Relaxed structures: Ti2CS2

Biaxial strain was applied to Ti2CS2 in the (001) plane. Positive strain is tensile. Indices refer to the conventional cell of the ordered crystal (I4/mmm). The atoms and the rest of the lattice relaxed, so that the only stress is the imposed one.

Ti2CS2 (I4/mmm), unstable to distortion according to a learned potential, relaxed in optB88-vdW (SIESTA):
{"group": "I4/mmm", "cell": {"a": 4.085, "c": 10.63}, "sites": [["C", "2b", 0, 0, 0.5], ["S", "4e", 0, 0, 0.1461], ["Ti", "4c", 0, 0.5, 0]]}

Ti2CS2 (I4/mmm), -1% biaxial strain in the (001) plane, relaxed in PBE+D3(BJ) (VASP) (doubtful):
{"group": "I4/mmm", "cell": {"a": 4.008, "c": 10.227}, "sites": [["C", "2b", 0, 0, 0.5], ["S", "4e", 0, 0, 0.1498], ["Ti", "4c", 0, 0.5, 0]]}

Ti2CS2 (I4/mmm), -1% biaxial strain in the (001) plane, relaxed in optB88-vdW (SIESTA):
{"group": "I4/mmm", "cell": {"a": 4.044, "c": 10.788}, "sites": [["C", "2b", 0, 0, 0.5], ["S", "4e", 0, 0, 0.145], ["Ti", "4c", 0, 0.5, 0]]}

Ti2CS2 (I4/mmm), -0.5% biaxial strain in the (001) plane, relaxed in PBE+D3(BJ) (VASP) (doubtful):
{"group": "I4/mmm", "cell": {"a": 4.028, "c": 10.172}, "sites": [["C", "2b", 0, 0, 0.5], ["S", "4e", 0, 0, 0.15], ["Ti", "4c", 0, 0.5, 0]]}

Ti2CS2 (I4/mmm), -0.5% biaxial strain in the (001) plane, relaxed in optB88-vdW (SIESTA):
{"group": "I4/mmm", "cell": {"a": 4.064, "c": 10.711}, "sites": [["C", "2b", 0, 0, 0.5], ["S", "4e", 0, 0, 0.1455], ["Ti", "4c", 0, 0.5, 0]]}

Ti2CS2 (I4/mmm), +0.5% biaxial strain in the (001) plane, relaxed in PBE+D3(BJ) (VASP) (doubtful):
{"group": "I4/mmm", "cell": {"a": 4.068, "c": 10.059}, "sites": [["C", "2b", 0, 0, 0.5], ["S", "4e", 0, 0, 0.1505], ["Ti", "4c", 0, 0.5, 0]]}

Ti2CS2 (I4/mmm), +0.5% biaxial strain in the (001) plane, relaxed in optB88-vdW (SIESTA):
{"group": "I4/mmm", "cell": {"a": 4.105, "c": 10.556}, "sites": [["C", "2b", 0, 0, 0.5], ["S", "4e", 0, 0, 0.1465], ["Ti", "4c", 0, 0.5, 0]]}

Ti2CS2 (I4/mmm), +1% biaxial strain in the (001) plane, relaxed in PBE+D3(BJ) (VASP) (doubtful):
{"group": "I4/mmm", "cell": {"a": 4.089, "c": 10.003}, "sites": [["C", "2b", 0, 0, 0.5], ["S", "4e", 0, 0, 0.1507], ["Ti", "4c", 0, 0.5, 0]]}

Ti2CS2 (I4/mmm), +1% biaxial strain in the (001) plane, relaxed in optB88-vdW (SIESTA):
{"group": "I4/mmm", "cell": {"a": 4.126, "c": 10.48}, "sites": [["C", "2b", 0, 0, 0.5], ["S", "4e", 0, 0, 0.1471], ["Ti", "4c", 0, 0.5, 0]]}

Ti2CS2 (I4/mmm), +1% biaxial strain in the (001) plane, other dimensions held, relaxed in PBE+D3(BJ) (VASP) (doubtful):
{"group": "I4/mmm", "cell": {"a": 4.089, "c": 10.115}, "sites": [["C", "2b", 0, 0, 0.5], ["S", "4e", 0, 0, 0.1494], ["Ti", "4c", 0, 0.5, 0]]}

Ti2CS2 (I4/mmm), +1% biaxial strain in the (001) plane, other dimensions held, relaxed in optB88-vdW (SIESTA):
{"group": "I4/mmm", "cell": {"a": 4.126, "c": 10.628}, "sites": [["C", "2b", 0, 0, 0.5], ["S", "4e", 0, 0, 0.1453], ["Ti", "4c", 0, 0.5, 0]]}
